Relaxed surfaces of PdAg (P4/nmm)

Miller indices refer to the conventional cell with roughly a = 2.8 Å, c = 8.1 Å. A slab's termination, or an adsorbate's site, needn't be the most stable one. Unless it was free, the lattice is the bulk crystal's, which may come from another functional.

A (001) slab (4 Ag and 4 Pd atoms), relaxed in r2SCAN:
8
Lattice="2.8228 0 0 0 2.8228 0 0 0 28.346" pbc="T T F"
Ag 2.117 2.117 7.223
Pd 0.706 0.706 9.193
Pd 2.117 2.117 11.119
Ag 0.706 0.706 13.117
Ag 2.117 2.117 15.229
Pd 0.706 0.706 17.227
Pd 2.117 2.117 19.153
Ag 0.706 0.706 21.123

A (001) slab with H2O added as an adsorbate (20 Ag, 2 H, 1 O and 20 Pd atoms), relaxed in r2SCAN with the first 20 atoms held:
43
Lattice="2.8228 5.6457 0 -5.6457 2.8228 0 0 0 28.346" pbc="T T F"
Ag -3.529 2.117 5.973
Ag -0.706 2.117 5.973
Ag -3.529 4.94 5.973
Ag -0.706 4.94 5.973
Ag 2.117 4.94 5.973
Pd -4.94 3.529 7.943
Pd -2.117 3.529 7.943
Pd 0.706 3.529 7.943
Pd -2.117 6.351 7.943
Pd 0.706 6.351 7.943
Pd -3.529 2.117 9.869
Pd -0.706 2.117 9.869
Pd -3.529 4.94 9.869
Pd -0.706 4.94 9.869
Pd 2.117 4.94 9.869
Ag -4.94 3.529 11.867
Ag -2.117 3.529 11.867
Ag 0.706 3.529 11.867
Ag -2.117 6.351 11.867
Ag 0.706 6.351 11.867
Ag -3.53 2.117 13.981
Ag -0.707 2.115 13.98
Ag -3.53 4.94 13.981
Ag -0.705 4.939 13.98
Ag 2.117 4.94 13.983
Pd -4.943 3.53 15.98
Pd -2.119 3.529 15.97
Pd 0.705 3.525 15.977
Pd 0.702 6.348 15.979
Pd -2.115 6.352 15.977
Pd -3.519 2.123 17.904
Pd -0.715 2.128 17.904
Pd -3.52 4.931 17.904
Pd -0.716 4.931 17.906
Pd 2.113 4.936 17.892
Ag -4.959 3.531 19.849
Ag -2.102 3.529 19.93
Ag 0.723 3.522 19.869
Ag 0.701 6.336 19.863
Ag -2.113 6.366 19.863
H -3.278 2.697 22.403
H -3.365 4.216 22.42
O -2.731 3.49 22.451

A (001) slab with NH3 added as an adsorbate (20 Ag, 3 H, 1 N and 20 Pd atoms), relaxed in r2SCAN with the first 20 atoms held:
44
Lattice="2.8228 5.6457 0 -5.6457 2.8228 0 0 0 28.346" pbc="T T F"
Ag -3.529 2.117 5.973
Ag -0.706 2.117 5.973
Ag -3.529 4.94 5.973
Ag -0.706 4.94 5.973
Ag 2.117 4.94 5.973
Pd -4.94 3.529 7.943
Pd -2.117 3.529 7.943
Pd 0.706 3.529 7.943
Pd -2.117 6.351 7.943
Pd 0.706 6.351 7.943
Pd -3.529 2.117 9.869
Pd -0.706 2.117 9.869
Pd -3.529 4.94 9.869
Pd -0.706 4.94 9.869
Pd 2.117 4.94 9.869
Ag -4.94 3.529 11.867
Ag -2.117 3.529 11.867
Ag 0.706 3.529 11.867
Ag -2.117 6.351 11.867
Ag 0.706 6.351 11.867
Ag -3.529 2.116 13.98
Ag -0.707 2.119 13.98
Ag -3.528 4.94 13.98
Ag -0.707 4.94 13.985
Ag 2.115 4.94 13.98
Pd -4.941 3.529 15.967
Pd -2.117 3.525 15.979
Pd 0.708 3.531 15.979
Pd -2.122 6.35 15.979
Pd 0.702 6.355 15.979
Pd -3.542 2.133 17.906
Pd -0.696 2.101 17.905
Pd -3.545 4.928 17.906
Pd -0.708 4.94 17.889
Pd 2.132 4.951 17.905
Ag -2.094 3.522 19.858
Ag 0.71 3.553 19.855
Ag -2.125 6.327 19.86
Ag 0.68 6.357 19.857
Ag -4.939 3.522 19.96
N -4.998 3.667 22.358
H -0.083 1.491 22.625
H -4.114 4.015 22.708
H -5.187 2.768 22.784
